Relaxed structures: Ag2WS4

In Ag2WS4, every Ag atom was replaced by Cu or Au. Each began in the structure of Ag2WS4, and the atoms and the lattice relaxed within its symmetry.

Ag2WS4 (I-42m), relaxed in optB88-vdW (VASP):
{"group": "I-42m", "cell": {"a": 5.94, "c": 9.729}, "sites": [["Ag", "4c", 0, 0.5, 0], ["S", "8i", 0.2114, 0.2114, 0.8568], ["W", "2a", 0, 0, 0]]}

Ag2WS4 (I-42m), relaxed in LDA (SIESTA):
{"group": "I-42m", "cell": {"a": 5.787, "c": 9.04}, "sites": [["Ag", "4c", 0, 0.5, 0], ["S", "8i", 0.2146, 0.2146, 0.8472], ["W", "2a", 0, 0, 0]]}

Cu2WS4 (I-42m), relaxed in r2SCAN+rVV10 (our DFT code):
{"group": "I-42m", "cell": {"a": 5.393, "c": 10.12}, "sites": [["Cu", "4c", 0, 0.5, 0], ["S", "8i", 0.239, 0.239, 0.8726], ["W", "2a", 0, 0, 0]]}

Cu2WS4 (I-42m), relaxed in rVV10 (our DFT code):
{"group": "I-42m", "cell": {"a": 5.472, "c": 10.107}, "sites": [["Cu", "4c", 0, 0.5, 0], ["S", "8i", 0.2378, 0.2378, 0.8699], ["W", "2a", 0, 0, 0]]}

Cu2WS4 (I-42m), relaxed in optB88-vdW (VASP):
{"group": "I-42m", "cell": {"a": 5.451, "c": 10.158}, "sites": [["Cu", "4c", 0, 0.5, 0], ["S", "8i", 0.2374, 0.2374, 0.8709], ["W", "2a", 0, 0, 0]]}

Cu2WS4 (I-42m), relaxed in LDA (SIESTA):
{"group": "I-42m", "cell": {"a": 5.325, "c": 9.593}, "sites": [["Cu", "4c", 0, 0.5, 0], ["S", "8i", 0.2404, 0.2404, 0.865], ["W", "2a", 0, 0, 0]]}

Au2WS4 (I-42m), relaxed in r2SCAN+rVV10 (our DFT code):
{"group": "I-42m", "cell": {"a": 5.736, "c": 9.918}, "sites": [["Au", "4c", 0, 0.5, 0], ["S", "8i", 0.2184, 0.2184, 0.8586], ["W", "2a", 0, 0, 0]]}

Au2WS4 (I-42m), relaxed in rVV10 (our DFT code):
{"group": "I-42m", "cell": {"a": 5.842, "c": 9.908}, "sites": [["Au", "4c", 0, 0.5, 0], ["S", "8i", 0.2162, 0.2162, 0.8555], ["W", "2a", 0, 0, 0]]}

Au2WS4 (I-42m), relaxed in optB88-vdW (VASP):
{"group": "I-42m", "cell": {"a": 5.796, "c": 9.988}, "sites": [["Au", "4c", 0, 0.5, 0], ["S", "8i", 0.2169, 0.2169, 0.8573], ["W", "2a", 0, 0, 0]]}

Au2WS4 (I-42m), relaxed in LDA (SIESTA):
{"group": "I-42m", "cell": {"a": 5.697, "c": 9.203}, "sites": [["Au", "4c", 0, 0.5, 0], ["S", "8i", 0.2181, 0.2181, 0.8465], ["W", "2a", 0, 0, 0]]}

Au2WS4 (I-42m), held on the lattice of Ag2WS4, relaxed in r2SCAN+rVV10 (our DFT code):
{"group": "I-42m", "cell": {"a": 5.911, "c": 9.599}, "sites": [["Au", "4c", 0, 0.5, 0], ["S", "8i", 0.2151, 0.2151, 0.8581], ["W", "2a", 0, 0, 0]]}

Au2WS4 (I-42m), held on the lattice of Ag2WS4, relaxed in rVV10 (our DFT code):
{"group": "I-42m", "cell": {"a": 5.994, "c": 9.62}, "sites": [["Au", "4c", 0, 0.5, 0], ["S", "8i", 0.2134, 0.2134, 0.8547], ["W", "2a", 0, 0, 0]]}

Au2WS4 (I-42m), held on the lattice of Ag2WS4, relaxed in optB88-vdW (VASP):
{"group": "I-42m", "cell": {"a": 5.94, "c": 9.729}, "sites": [["Au", "4c", 0, 0.5, 0], ["S", "8i", 0.2143, 0.2143, 0.8568], ["W", "2a", 0, 0, 0]]}

Au2WS4 (I-42m), held on the lattice of Ag2WS4, relaxed in LDA (SIESTA):
{"group": "I-42m", "cell": {"a": 5.787, "c": 9.037}, "sites": [["Au", "4c", 0, 0.5, 0], ["S", "8i", 0.2166, 0.2166, 0.8462], ["W", "2a", 0, 0, 0]]}
